Relaxed structures: F-43m GaAs(111)B on P-3m1 MgO2H2(0001)

4 cells of GaAs(111)B on 7 of MgO2H2(0001), with [1-10] along [5-4-10]; the film is strained by +3.3% and +3.3% in the plane and −1.3% along its normal. The learned potential PET-MAD placed the film on the substrate, for up to three pairs of terminations. DFT then relaxed up to 6 Å on each side of the interface, with the rest of the substrate held and the rest of the film rigid, and the same atoms of each slab alone.

The interface (28 As, 28 Ga, 56 H, 28 Mg and 56 O atoms), relaxed in r2SCAN+rVV10:
196
Lattice="-1.5599 8.1053 0 -6.2395 -5.4035 0 0 0 53.76" pbc="T T F"
H -6.228 -1.811 7.087
H -3.109 -1.811 7.087
H -4.668 0.891 7.087
H -1.549 0.891 7.087
H -6.228 3.593 7.087
H -3.109 3.593 7.087
H -1.549 6.295 7.087
O -6.234 -1.805 8.042
O -3.115 -1.805 8.042
O -4.675 0.896 8.042
O -1.555 0.896 8.042
O -6.234 3.598 8.042
O -3.115 3.598 8.042
O -1.555 6.3 8.042
Mg -4.675 -2.706 9.066
Mg -6.235 -0.004 9.066
Mg -3.115 -0.004 9.066
Mg -7.795 2.698 9.066
Mg -4.675 2.698 9.066
Mg -1.555 2.698 9.066
Mg -3.115 5.399 9.066
O -6.233 -3.607 10.112
O -4.673 -0.906 10.112
O -1.553 -0.906 10.112
O -6.233 1.796 10.112
O -3.113 1.796 10.112
O -4.673 4.498 10.112
O -1.553 4.498 10.112
H -6.237 -3.605 11.071
H -4.678 -0.904 11.071
H -1.558 -0.904 11.071
H -6.237 1.798 11.071
H -3.118 1.798 11.071
H -4.678 4.5 11.071
H -1.558 4.5 11.071
H -6.239 -1.801 11.692
H -3.12 -1.801 11.692
H -4.68 0.901 11.692
H -1.56 0.901 11.692
H -6.239 3.602 11.692
H -3.12 3.602 11.692
H -1.56 6.304 11.692
O -6.239 -1.801 12.657
O -3.12 -1.801 12.657
O -4.68 0.901 12.657
O -1.56 0.901 12.657
O -6.239 3.602 12.657
O -3.12 3.602 12.657
O -1.56 6.304 12.657
Mg -4.68 -2.702 13.695
Mg -6.239 0 13.695
Mg -3.12 0 13.695
Mg 0 0 13.695
Mg -4.68 2.702 13.695
Mg -1.56 2.702 13.695
Mg -3.12 5.404 13.695
O -6.239 -3.602 14.733
O -4.68 -0.901 14.733
O -1.56 -0.901 14.733
O -6.239 1.801 14.733
O -3.12 1.801 14.733
O -4.68 4.503 14.733
O -1.56 4.503 14.733
H -6.239 -3.602 15.697
H -4.68 -0.901 15.697
H -1.56 -0.901 15.697
H -6.239 1.801 15.697
H -3.12 1.801 15.697
H -4.68 4.503 15.697
H -1.56 4.503 15.697
H -6.239 -1.801 16.266
H -3.12 -1.801 16.266
H -4.68 0.901 16.266
H -1.56 0.901 16.266
H -6.239 3.602 16.266
H -3.12 3.602 16.266
H -1.56 6.304 16.266
O -6.239 -1.801 17.231
O -3.12 -1.801 17.231
O -4.68 0.901 17.231
O -1.56 0.901 17.231
O -6.239 3.602 17.231
O -3.12 3.602 17.231
O -1.56 6.304 17.231
Mg -4.68 -2.702 18.268
Mg -6.239 0 18.268
Mg -3.12 0 18.268
Mg 0 0 18.268
Mg -4.68 2.702 18.268
Mg -1.56 2.702 18.268
Mg -3.12 5.404 18.268
O -6.239 -3.602 19.306
O -4.68 -0.901 19.306
O -1.56 -0.901 19.306
O -6.239 1.801 19.306
O -3.12 1.801 19.306
O -4.68 4.503 19.306
O -1.56 4.503 19.306
H -6.296 -3.605 20.266
H -4.634 -0.925 20.266
H -1.482 -0.929 20.264
H -6.204 1.785 20.266
H -3.146 1.878 20.264
H -1.556 4.481 20.267
H -4.74 4.57 20.264
H -6.168 -1.759 20.814
H -3.045 -1.745 20.891
H -1.772 0.868 20.917
H -6.29 3.535 20.899
H -3.174 3.647 20.881
H -1.453 6.284 20.945
H -4.645 0.899 21.023
O -6.206 -1.785 21.773
O -3.111 -1.808 21.846
O -3.116 3.59 21.839
O -1.654 0.918 21.87
O -6.271 3.557 21.86
O -1.525 6.317 21.902
O -4.681 0.933 21.983
Mg -1.496 2.75 22.783
Mg -4.686 -2.719 22.91
Mg -0.077 0.034 22.867
Mg -4.679 2.77 22.866
Mg -6.238 -0.061 22.956
Mg -3.135 -0.056 23.01
Mg -3.122 5.408 22.964
O -6.289 -3.612 23.846
O -4.696 -0.965 23.922
O -1.534 -0.888 23.923
O -1.574 4.439 23.888
O -4.697 4.491 23.887
O -6.156 1.655 24.22
O -3.334 1.757 24.235
H -6.405 -3.528 24.807
H -4.67 -1.039 24.886
H -1.433 -0.969 24.886
H -6.915 1.592 24.851
H -2.603 1.971 24.861
H -1.553 4.389 24.852
H -4.734 4.456 24.855
Ga -4.757 1.618 25.644
As -1.159 2.37 27.041
As -1.882 6.44 26.977
As -5.051 3.553 27.209
As -4.333 -0.197 27.27
Ga -2.599 -2.123 27.773
Ga -5.929 -4.866 27.965
Ga -6.723 -0.789 27.968
Ga -3.322 1.972 28.183
As -2.751 -2.127 30.3
As -5.85 -4.821 30.418
As -6.636 -0.771 30.421
As -3.495 1.935 30.557
Ga -5.069 -2.568 31.187
Ga -1.949 0.134 31.187
Ga -5.849 1.485 31.187
Ga -2.729 4.186 31.187
As -5.07 -2.568 33.637
As -1.95 0.134 33.637
As -5.85 1.485 33.637
As -2.73 4.187 33.637
Ga -4.289 -0.317 34.405
Ga -1.169 2.385 34.405
Ga -5.069 3.736 34.405
Ga -1.949 6.438 34.405
As -4.29 -0.316 36.855
As -1.17 2.385 36.855
As -5.07 3.736 36.855
As -1.95 6.438 36.855
Ga -5.849 -4.82 37.624
Ga -2.729 -2.118 37.624
Ga -6.629 -0.767 37.624
Ga -3.509 1.935 37.624
As -5.85 -4.819 40.073
As -2.73 -2.118 40.073
As -6.63 -0.767 40.073
As -3.51 1.935 40.073
Ga -5.069 -2.568 40.842
Ga -1.949 0.134 40.842
Ga -5.849 1.485 40.842
Ga -2.729 4.186 40.842
As -5.073 -2.577 43.287
As -1.946 0.13 43.287
As -5.854 1.484 43.287
As -2.733 4.182 43.28
Ga -4.29 -0.322 44.032
Ga -1.17 2.378 44.101
Ga -5.075 3.73 44.102
Ga -1.95 6.434 44.098
As -4.293 -0.328 46.53
As -1.025 2.2 46.591
As -5.309 3.68 46.591
As -1.881 6.645 46.587
Ga -6.816 -0.812 46.659
Ga -3.458 2.101 46.661
Ga -4.173 5.83 46.662

The strained slab of F-43m GaAs(111)B alone (28 As and 28 Ga atoms), relaxed in r2SCAN+rVV10:
56
Lattice="-1.5599 8.1053 0 -6.2395 -5.4035 0 0 0 34.56" pbc="T T F"
Ga -5.865 1.444 6.94
As -1.177 2.372 7.872
As -4.384 -0.232 8.154
As -5.132 3.564 8.151
As -1.826 6.448 8.153
Ga -2.741 -2.147 8.574
Ga -5.972 -4.711 8.97
Ga -6.691 -0.937 8.976
Ga -3.35 1.945 8.971
As -2.74 -2.141 11.175
As -5.863 -4.834 11.4
As -6.64 -0.789 11.406
As -3.514 1.917 11.4
Ga -5.078 -2.584 12.106
Ga -1.958 0.118 12.106
Ga -5.858 1.469 12.106
Ga -2.738 4.17 12.106
As -5.079 -2.584 14.556
As -1.959 0.118 14.556
As -5.859 1.469 14.556
As -2.739 4.171 14.556
Ga -4.298 -0.332 15.324
Ga -1.179 2.369 15.324
Ga -5.078 3.72 15.324
Ga -1.958 6.422 15.324
As -4.299 -0.332 17.774
As -1.179 2.37 17.774
As -5.079 3.72 17.774
As -1.959 6.422 17.774
Ga -5.858 -4.835 18.543
Ga -2.738 -2.134 18.543
Ga -6.638 -0.783 18.543
Ga -3.518 1.919 18.543
As -5.859 -4.835 20.992
As -2.739 -2.133 20.992
As -6.639 -0.782 20.992
As -3.519 1.919 20.992
Ga -5.078 -2.584 21.761
Ga -1.958 0.118 21.761
Ga -5.858 1.469 21.761
Ga -2.738 4.17 21.761
As -5.082 -2.593 24.206
As -1.955 0.114 24.206
As -5.863 1.468 24.206
As -2.742 4.166 24.199
Ga -4.299 -0.338 24.951
Ga -1.179 2.362 25.02
Ga -5.085 3.714 25.021
Ga -1.959 6.419 25.017
As -4.302 -0.344 27.449
As -1.034 2.184 27.51
As -5.318 3.664 27.51
As -1.89 6.63 27.506
Ga -6.825 -0.828 27.578
Ga -3.467 2.085 27.58
Ga -4.182 5.814 27.581

The interface (28 As, 28 Ga, 56 H, 28 Mg and 56 O atoms), relaxed in r2SCAN+rVV10:
196
Lattice="-1.5599 8.1053 0 -6.2395 -5.4035 0 0 0 57.6" pbc="T T F"
H -6.228 -1.811 7.108
H -3.109 -1.811 7.108
H -4.668 0.891 7.108
H -1.549 0.891 7.108
H -6.228 3.593 7.108
H -3.109 3.593 7.108
H -1.549 6.295 7.108
O -6.234 -1.805 8.063
O -3.115 -1.805 8.063
O -4.675 0.896 8.063
O -1.555 0.896 8.063
O -6.234 3.598 8.063
O -3.115 3.598 8.063
O -1.555 6.3 8.063
Mg -4.675 -2.706 9.086
Mg -6.235 -0.004 9.086
Mg -3.115 -0.004 9.086
Mg -7.795 2.698 9.086
Mg -4.675 2.698 9.086
Mg -1.555 2.698 9.086
Mg -3.115 5.399 9.086
O -6.233 -3.607 10.133
O -4.673 -0.906 10.133
O -1.553 -0.906 10.133
O -6.233 1.796 10.133
O -3.113 1.796 10.133
O -4.673 4.498 10.133
O -1.553 4.498 10.133
H -6.237 -3.605 11.092
H -4.678 -0.904 11.092
H -1.558 -0.904 11.092
H -6.237 1.798 11.092
H -3.118 1.798 11.092
H -4.678 4.5 11.092
H -1.558 4.5 11.092
H -6.239 -1.801 11.713
H -3.12 -1.801 11.713
H -4.68 0.901 11.713
H -1.56 0.901 11.713
H -6.239 3.602 11.713
H -3.12 3.602 11.713
H -1.56 6.304 11.713
O -6.239 -1.801 12.678
O -3.12 -1.801 12.678
O -4.68 0.901 12.678
O -1.56 0.901 12.678
O -6.239 3.602 12.678
O -3.12 3.602 12.678
O -1.56 6.304 12.678
Mg -4.68 -2.702 13.715
Mg -6.239 0 13.715
Mg -3.12 0 13.715
Mg 0 0 13.715
Mg -4.68 2.702 13.715
Mg -1.56 2.702 13.715
Mg -3.12 5.404 13.715
O -6.239 -3.602 14.753
O -4.68 -0.901 14.753
O -1.56 -0.901 14.753
O -6.239 1.801 14.753
O -3.12 1.801 14.753
O -4.68 4.503 14.753
O -1.56 4.503 14.753
H -6.239 -3.602 15.718
H -4.68 -0.901 15.718
H -1.56 -0.901 15.718
H -6.239 1.801 15.718
H -3.12 1.801 15.718
H -4.68 4.503 15.718
H -1.56 4.503 15.718
H -6.239 -1.801 16.286
H -3.12 -1.801 16.286
H -4.68 0.901 16.286
H -1.56 0.901 16.286
H -6.239 3.602 16.286
H -3.12 3.602 16.286
H -1.56 6.304 16.286
O -6.239 -1.801 17.251
O -3.12 -1.801 17.251
O -4.68 0.901 17.251
O -1.56 0.901 17.251
O -6.239 3.602 17.251
O -3.12 3.602 17.251
O -1.56 6.304 17.251
Mg -4.68 -2.702 18.289
Mg -6.239 0 18.289
Mg -3.12 0 18.289
Mg 0 0 18.289
Mg -4.68 2.702 18.289
Mg -1.56 2.702 18.289
Mg -3.12 5.404 18.289
O -6.239 -3.602 19.327
O -4.68 -0.901 19.327
O -1.56 -0.901 19.327
O -6.239 1.801 19.327
O -3.12 1.801 19.327
O -4.68 4.503 19.327
O -1.56 4.503 19.327
H -6.246 -3.589 20.288
H -4.673 -0.906 20.288
H -1.534 -0.909 20.288
H -6.242 1.819 20.288
H -3.128 1.786 20.288
H -4.682 4.517 20.288
H -1.585 4.487 20.288
H -6.245 -1.77 20.92
H -3.115 -1.784 20.902
H -4.707 0.89 20.933
H -1.566 0.899 20.907
H -6.243 3.61 20.908
H -3.148 3.584 20.905
H -1.522 6.277 20.914
O -6.244 -1.795 21.88
O -3.128 -1.8 21.863
O -4.688 0.898 21.894
O -1.566 0.903 21.868
O -6.244 3.599 21.869
O -3.129 3.601 21.866
O -1.554 6.299 21.874
Mg -4.682 -2.704 22.912
Mg -3.121 -0.002 22.928
Mg -0.006 -0.002 22.914
Mg -4.684 2.703 22.929
Mg -1.567 2.702 22.914
Mg -3.124 5.402 22.911
Mg -6.245 -0.002 22.954
O -6.245 -3.603 23.942
O -1.562 -0.905 23.922
O -3.122 1.801 23.948
O -4.681 4.505 23.941
O -1.572 4.499 23.95
O -4.678 -0.911 23.96
O -6.247 1.809 23.962
H -6.221 -3.596 24.899
H -4.648 -0.952 24.916
H -1.554 -0.941 24.879
H -6.274 1.85 24.917
H -3.092 1.85 24.903
H -4.727 4.512 24.897
H -1.638 4.451 24.904
As -4.56 -3.688 27.374
As -1.364 -0.907 27.405
As -2.134 3.034 27.377
Ga -3.352 -1.858 28.424
Ga -0.602 1.293 28.414
Ga -4.318 3.179 28.422
Ga -1.952 5.221 28.422
As -3.746 -1.387 30.804
As -4.516 2.607 30.805
As -1.354 5.347 30.804
As -0.604 1.293 30.852
Ga -6.07 -1.878 31.579
Ga -2.924 0.845 31.576
Ga -6.859 2.207 31.575
Ga -3.726 4.893 31.566
As -6.062 -1.853 34.035
As -2.942 0.849 34.035
As -6.841 2.199 34.035
As -3.722 4.901 34.035
Ga -4.501 -3.655 34.804
Ga -1.381 -0.953 34.804
Ga -5.281 0.398 34.804
Ga -2.161 3.1 34.804
As -4.502 -3.654 37.254
As -1.382 -0.953 37.254
As -5.282 0.398 37.254
As -2.162 3.1 37.254
Ga -3.721 -1.403 38.022
Ga -0.601 1.298 38.022
Ga -4.501 2.649 38.022
Ga -1.381 5.351 38.022
As -3.722 -1.403 40.472
As -0.602 1.299 40.472
As -4.502 2.65 40.472
As -1.382 5.351 40.472
Ga -6.061 -1.853 41.241
Ga -2.941 0.848 41.241
Ga -6.841 2.199 41.241
Ga -3.721 4.901 41.241
As -6.062 -1.853 43.69
As -2.942 0.849 43.69
As -6.841 2.199 43.69
As -3.722 4.901 43.69
Ga -4.501 -3.655 44.43
Ga -1.38 -0.954 44.43
Ga -5.284 0.397 44.435
Ga -2.16 3.103 44.437
As -4.508 -3.663 47.005
As -1.311 -1.049 46.954
As -5.409 0.365 46.965
As -2.126 3.207 46.97
Ga -3.703 -1.334 47.259
Ga -0.686 1.275 47.272
Ga -4.455 2.577 47.271
Ga -1.393 5.353 48.207
As -1.415 5.45 50.473

The strained slab of F-43m GaAs(111)B alone (28 As and 28 Ga atoms), relaxed in r2SCAN+rVV10:
56
Lattice="-1.5599 8.1053 0 -6.2395 -5.4035 0 0 0 38.4" pbc="T T F"
As -4.572 -3.701 7.678
As -1.378 -0.923 7.676
As -2.147 3.024 7.677
Ga -3.361 -1.868 8.714
Ga -0.617 1.273 8.707
Ga -4.328 3.17 8.721
Ga -1.964 5.213 8.714
As -3.758 -1.399 11.096
As -0.615 1.277 11.145
As -4.528 2.592 11.101
As -1.361 5.336 11.095
Ga -6.081 -1.893 11.87
Ga -2.933 0.831 11.87
Ga -6.87 2.195 11.87
Ga -3.735 4.88 11.858
As -6.072 -1.87 14.328
As -2.952 0.831 14.328
As -6.852 2.182 14.328
As -3.732 4.884 14.328
Ga -4.512 -3.672 15.097
Ga -1.392 -0.97 15.097
Ga -5.292 0.381 15.097
Ga -2.172 3.083 15.097
As -4.512 -3.672 17.547
As -1.393 -0.97 17.547
As -5.292 0.381 17.547
As -2.172 3.083 17.547
Ga -3.732 -1.42 18.315
Ga -0.612 1.281 18.315
Ga -4.512 2.632 18.315
Ga -1.392 5.334 18.315
As -3.732 -1.42 20.765
As -0.613 1.282 20.765
As -4.512 2.633 20.765
As -1.393 5.334 20.765
Ga -6.072 -1.871 21.534
Ga -2.952 0.831 21.534
Ga -6.851 2.182 21.534
Ga -3.732 4.884 21.534
As -6.072 -1.87 23.983
As -2.952 0.831 23.983
As -6.852 2.182 23.983
As -3.732 4.884 23.983
Ga -4.512 -3.672 24.724
Ga -1.391 -0.971 24.723
Ga -5.294 0.38 24.728
Ga -2.171 3.086 24.73
As -1.321 -1.067 27.247
As -4.519 -3.68 27.298
As -5.419 0.348 27.258
As -2.137 3.19 27.264
Ga -3.714 -1.351 27.553
Ga -0.696 1.258 27.566
Ga -4.465 2.56 27.564
Ga -1.404 5.336 28.501
As -1.426 5.433 30.766
